Relaxed structures: Fm-3m LiI(100) on P63/mmc SrCuAs(10-10)

2 cells of LiI(100) on 1 of SrCuAs(10-10), with [011] along [1-210]; the film is strained by +0.8% and +0.5% in the plane and −0.2% along its normal. The learned potential PET-MAD placed the film on the substrate, for up to three pairs of terminations. DFT then relaxed up to 6 Å on each side of the interface, with the rest of the substrate held and the rest of the film rigid, and the same atoms of each slab alone.

The interface (12 As, 12 Cu, 14 I, 14 Li and 12 Sr atoms), relaxed in r2SCAN+rVV10:
64
Lattice="4.242 0 0 0 8.5123 0 0 0 56" pbc="T T F"
Cu 2.121 6.383 6.985
As 0 6.378 7.819
Sr 2.124 0.025 9.09
Sr 2.122 4.232 9.088
As 0.001 2.127 10.213
Cu 4.239 6.385 10.258
Cu 2.122 2.131 11.48
As 2.119 6.383 11.47
Sr 0 0 12.7
Sr 0 4.256 12.7
As 2.121 2.128 13.924
Cu 2.121 6.384 13.924
Cu 0 2.128 15.149
As 0 6.384 15.149
Sr 2.121 0 16.373
Sr 2.121 4.256 16.373
As 0 2.128 17.598
Cu 0 6.384 17.598
Cu 2.121 2.128 18.822
As 2.121 6.384 18.822
Sr 0 0 20.047
Sr 0 4.256 20.047
As 2.121 2.128 21.271
Cu 2.121 6.384 21.271
Cu 0 2.128 22.496
As 0 6.384 22.496
Sr 2.122 4.266 23.712
Sr 2.122 8.503 23.712
As 0.002 2.129 24.925
Cu 0.001 6.385 24.941
Cu 2.123 2.129 26.09
As 2.123 6.386 26.21
Sr 0.002 4.28 27.355
Sr 0.002 8.492 27.356
As 2.124 2.13 28.48
Cu 0.003 2.133 29.493
Li 2.124 2.124 31.125
I 0.009 4.391 31.262
I 0.01 8.385 31.265
Li 2.131 6.384 31.493
Li 0.009 0.021 34.214
I 2.128 2.132 34.183
Li 0.009 4.246 34.212
I 2.129 6.388 34.326
I 0.018 0.005 37.224
Li 2.139 2.133 37.224
I 0.018 4.261 37.224
Li 2.139 6.39 37.224
Li 0.018 0.005 40.203
I 2.139 2.133 40.203
Li 0.018 4.261 40.203
I 2.139 6.39 40.203
I 0.018 0.005 43.182
Li 2.139 2.133 43.182
I 0.018 4.261 43.182
Li 2.139 6.39 43.182
I 2.141 2.131 46.09
I 2.141 6.387 46.09
Li 0.032 0.013 46.218
Li 0.032 4.269 46.218
Li 2.144 2.135 48.88
Li 2.144 6.392 48.88
I 0.023 0.002 49.137
I 0.023 4.258 49.137

The strained slab of Fm-3m LiI(100) alone (14 I and 14 Li atoms), relaxed in r2SCAN+rVV10:
28
Lattice="4.242 0 0 0 8.5123 0 0 0 32" pbc="T T F"
I 0.045 0.001 7.059
I 0.043 4.261 7.06
Li 2.159 2.129 7.333
Li 2.17 6.385 7.332
Li 0.032 0.01 9.982
Li 0.029 4.27 9.978
I 2.163 2.136 10.112
I 2.162 6.39 10.125
I 0.039 0.007 13.027
Li 2.16 2.136 13.027
I 0.039 4.264 13.027
Li 2.16 6.392 13.027
Li 0.039 0.007 16.006
I 2.16 2.136 16.006
Li 0.039 4.264 16.006
I 2.16 6.392 16.006
I 0.039 0.007 18.985
Li 2.16 2.136 18.985
I 0.039 4.264 18.985
Li 2.16 6.392 18.985
I 2.163 2.133 21.893
I 2.163 6.389 21.893
Li 0.053 0.015 22.021
Li 0.053 4.271 22.021
Li 2.166 2.138 24.683
Li 2.166 6.394 24.683
I 0.045 0.004 24.941
I 0.045 4.26 24.941
